Relaxed structures from a DFT study of LiNbO3 (R3c); LiNbO3-type structure, in biaxial tension in (0001)

They can include metastable forms, forms that only their symmetry keeps from distorting, and reference structures, such as a clean host or a free molecule. Many lattices were held, and may come from another functional.

The crystal (LiNbO3), relaxed in r2SCAN with its biaxial tensile strain held at 0.8% and its other strains free:
{"group": "R3c", "cell": {"a": 5.177, "c": 13.823}, "sites": [["Li", "6a", 0, 0, 0.2816], ["Nb", "6a", 0, 0, 0.0001], ["O", "18b", 0.0473, 0.343, 0.0631]]}

The crystal (LiNbO3), relaxed in r2SCAN with its biaxial tensile strain held at 2% and its other strains free:
{"group": "R3c", "cell": {"a": 5.239, "c": 13.742}, "sites": [["Li", "6a", 0, 0, 0.281], ["Nb", "6a", 0, 0, 0.0004], ["O", "18b", 0.052, 0.3421, 0.0632]]}

The crystal (LiNbO3), relaxed in r2SCAN with its biaxial tensile strain held at 4% and its other strains free:
{"group": "R3c", "cell": {"a": 5.342, "c": 13.619}, "sites": [["Li", "6a", 0, 0, 0.2194], ["Nb", "6a", 0, 0, 0.4993], ["O", "18b", 0.0075, 0.3941, 0.2701]]}

The crystal (LiNbO3), relaxed in r2SCAN with its biaxial tensile strain held at 6% and its other strains free:
{"group": "R3c", "cell": {"a": 5.445, "c": 13.524}, "sites": [["Li", "6a", 0, 0, 0.2184], ["Nb", "6a", 0, 0, 0.499], ["O", "18b", 0.0067, 0.4046, 0.2705]]}

The crystal (LiNbO3), relaxed in r2SCAN with its biaxial tensile strain held at 8% and its other strains free:
{"group": "R3c", "cell": {"a": 5.547, "c": 13.502}, "sites": [["Li", "6a", 0, 0, 0.2857], ["Nb", "6a", 0, 0, 0.0008], ["O", "18b", 0.0865, 0.3399, 0.0615]]}

The crystal (LiNbO3), relaxed in r2SCAN with its biaxial tensile strain held at 12% and its other strains free:
{"group": "R3c", "cell": {"a": 5.753, "c": 13.646}, "sites": [["Li", "6a", 0, 0, 0.2962], ["Nb", "6a", 0, 0, 0.4999], ["O", "18b", 0.15, 0.3405, 0.0583]]}

The crystal (LiNbO3), relaxed in r2SCAN with its biaxial tensile strain held at 10% and its other strains free:
{"group": "R3c", "cell": {"a": 5.65, "c": 13.537}, "sites": [["Li", "6a", 0, 0, 0.2906], ["Nb", "6a", 0, 0, 0.0004], ["O", "18b", 0.1088, 0.3403, 0.06]]}

The crystal (LiNbO3), relaxed in r2SCAN with its biaxial tensile strain held at 9% and its other strains free:
{"group": "R3c", "cell": {"a": 5.599, "c": 13.521}, "sites": [["Li", "6a", 0, 0, 0.2885], ["Nb", "6a", 0, 0, 0.0006], ["O", "18b", 0.097, 0.3401, 0.0606]]}

The crystal (LiNbO3), relaxed in r2SCAN with its biaxial tensile strain held at 8.5% and its other strains free:
{"group": "R3c", "cell": {"a": 5.573, "c": 13.492}, "sites": [["Li", "6a", 0, 0, 0.2865], ["Nb", "6a", 0, 0, 0.0008], ["O", "18b", 0.0909, 0.34, 0.0612]]}

The crystal (LiNbO3), relaxed in PBEsol with its biaxial tensile strain held at 0.8% and its other strains free:
{"group": "R3c", "cell": {"a": 5.176, "c": 13.765}, "sites": [["Li", "6a", 0, 0, 0.2192], ["Nb", "6a", 0, 0, 0.0006], ["O", "18b", 0.01, 0.3828, 0.2697]]}

The crystal (LiNbO3), relaxed in PBEsol with its biaxial tensile strain held at 2% and its other strains free:
{"group": "R3c", "cell": {"a": 5.238, "c": 13.675}, "sites": [["Li", "6a", 0, 0, 0.2803], ["Nb", "6a", 0, 0, 0.4996], ["O", "18b", 0.0541, 0.3426, 0.0637]]}

The crystal (LiNbO3), relaxed in PBEsol with its biaxial tensile strain held at 4% and its other strains free:
{"group": "R3c", "cell": {"a": 5.341, "c": 13.552}, "sites": [["Li", "6a", 0, 0, 0.2195], ["Nb", "6a", 0, 0, 0.0001], ["O", "18b", 0.0083, 0.3965, 0.2698]]}

The crystal (LiNbO3), relaxed in PBEsol with its biaxial tensile strain held at 6% and its other strains free:
{"group": "R3c", "cell": {"a": 5.443, "c": 13.47}, "sites": [["Li", "6a", 0, 0, 0.2177], ["Nb", "6a", 0, 0, 0.5], ["O", "18b", 0.0077, 0.4085, 0.2705]]}

The crystal (LiNbO3), relaxed in PBEsol with its biaxial tensile strain held at 8% and its other strains free:
{"group": "R3c", "cell": {"a": 5.546, "c": 13.452}, "sites": [["Li", "6a", 0, 0, 0.2864], ["Nb", "6a", 0, 0, 0.4998], ["O", "18b", 0.0921, 0.3412, 0.0616]]}

The crystal (LiNbO3), relaxed in PBEsol with its biaxial tensile strain held at 10% and its other strains free:
{"group": "R3c", "cell": {"a": 5.649, "c": 13.524}, "sites": [["Li", "6a", 0, 0, 0.2922], ["Nb", "6a", 0, 0, 0.4993], ["O", "18b", 0.1189, 0.3417, 0.0598]]}

The crystal (LiNbO3), relaxed in PBEsol with its biaxial tensile strain held at 12% and its other strains free:
{"group": "R3c", "cell": {"a": 5.752, "c": 13.578}, "sites": [["Li", "6a", 0, 0, 0.2964], ["Nb", "6a", 0, 0, 0.4991], ["O", "18b", 0.1678, 0.3414, 0.0585]]}

The crystal (LiNbO3), relaxed in PBEsol with its biaxial tensile strain held at 11% and its other strains free:
{"group": "R3c", "cell": {"a": 5.7, "c": 13.594}, "sites": [["Li", "6a", 0, 0, 0.2953], ["Nb", "6a", 0, 0, 0.4989], ["O", "18b", 0.1415, 0.342, 0.0589]]}

The crystal (LiNbO3), relaxed in PBEsol with its biaxial tensile strain held at 9% and its other strains free:
{"group": "R3c", "cell": {"a": 5.598, "c": 13.476}, "sites": [["Li", "6a", 0, 0, 0.2892], ["Nb", "6a", 0, 0, 0.4996], ["O", "18b", 0.1039, 0.3415, 0.0607]]}

The crystal (LiNbO3), relaxed in RPBE with the lattice free:
{"group": "R3c", "cell": {"a": 5.25, "c": 14.182}, "sites": [["Li", "6a", 0, 0, 0.2823], ["Nb", "6a", 0, 0, 0.0013], ["O", "18b", 0.0503, 0.3402, 0.0625]]}

The crystal (LiNbO3), relaxed in RPBE with its biaxial tensile strain held at 0.8% and its other strains free:
{"group": "R3c", "cell": {"a": 5.293, "c": 14.13}, "sites": [["Li", "6a", 0, 0, 0.2177], ["Nb", "6a", 0, 0, 0.4986], ["O", "18b", 0.0063, 0.3867, 0.2709]]}

The crystal (LiNbO3), relaxed in RPBE with its biaxial tensile strain held at 2% and its other strains free:
{"group": "R3c", "cell": {"a": 5.356, "c": 14.062}, "sites": [["Li", "6a", 0, 0, 0.2171], ["Nb", "6a", 0, 0, 0.4985], ["O", "18b", 0.0056, 0.3918, 0.2711]]}

The crystal (LiNbO3), relaxed in RPBE with its biaxial tensile strain held at 4% and its other strains free:
{"group": "R3c", "cell": {"a": 5.461, "c": 13.991}, "sites": [["Li", "6a", 0, 0, 0.2145], ["Nb", "6a", 0, 0, 0.4985], ["O", "18b", 0.0049, 0.403, 0.272]]}

The crystal (LiNbO3), relaxed in RPBE with its biaxial tensile strain held at 6% and its other strains free:
{"group": "R3c", "cell": {"a": 5.566, "c": 13.991}, "sites": [["Li", "6a", 0, 0, 0.2095], ["Nb", "6a", 0, 0, 0.4989], ["O", "18b", 0.005, 0.4196, 0.2735]]}

The crystal (LiNbO3), relaxed in RPBE with its biaxial tensile strain held at 10% and its other strains free:
{"group": "R3c", "cell": {"a": 5.776, "c": 14.215}, "sites": [["Li", "6a", 0, 0, 0.1979], ["Nb", "6a", 0, 0, 0.0002], ["O", "18b", 0.0054, 0.4979, 0.277]]}

The crystal (LiNbO3), relaxed in RPBE with its biaxial tensile strain held at 8% and its other strains free:
{"group": "R3c", "cell": {"a": 5.671, "c": 14.088}, "sites": [["Li", "6a", 0, 0, 0.2033], ["Nb", "6a", 0, 0, 0.4996], ["O", "18b", 0.0054, 0.4449, 0.2754]]}

The crystal (LiNbO3), relaxed in RPBE with its biaxial tensile strain held at 12% and its other strains free:
{"group": "R3c", "cell": {"a": 5.881, "c": 14.121}, "sites": [["Li", "6a", 0, 0, 0.3021], ["Nb", "6a", 0, 0, 0.001], ["O", "18b", 0.167, 0.3355, 0.0559]]}

The crystal (LiNbO3), relaxed in RPBE with its biaxial tensile strain held at 9% and its other strains free:
{"group": "R3c", "cell": {"a": 5.723, "c": 14.157}, "sites": [["Li", "6a", 0, 0, 0.2003], ["Nb", "6a", 0, 0, 0.5], ["O", "18b", 0.0056, 0.4634, 0.2762]]}
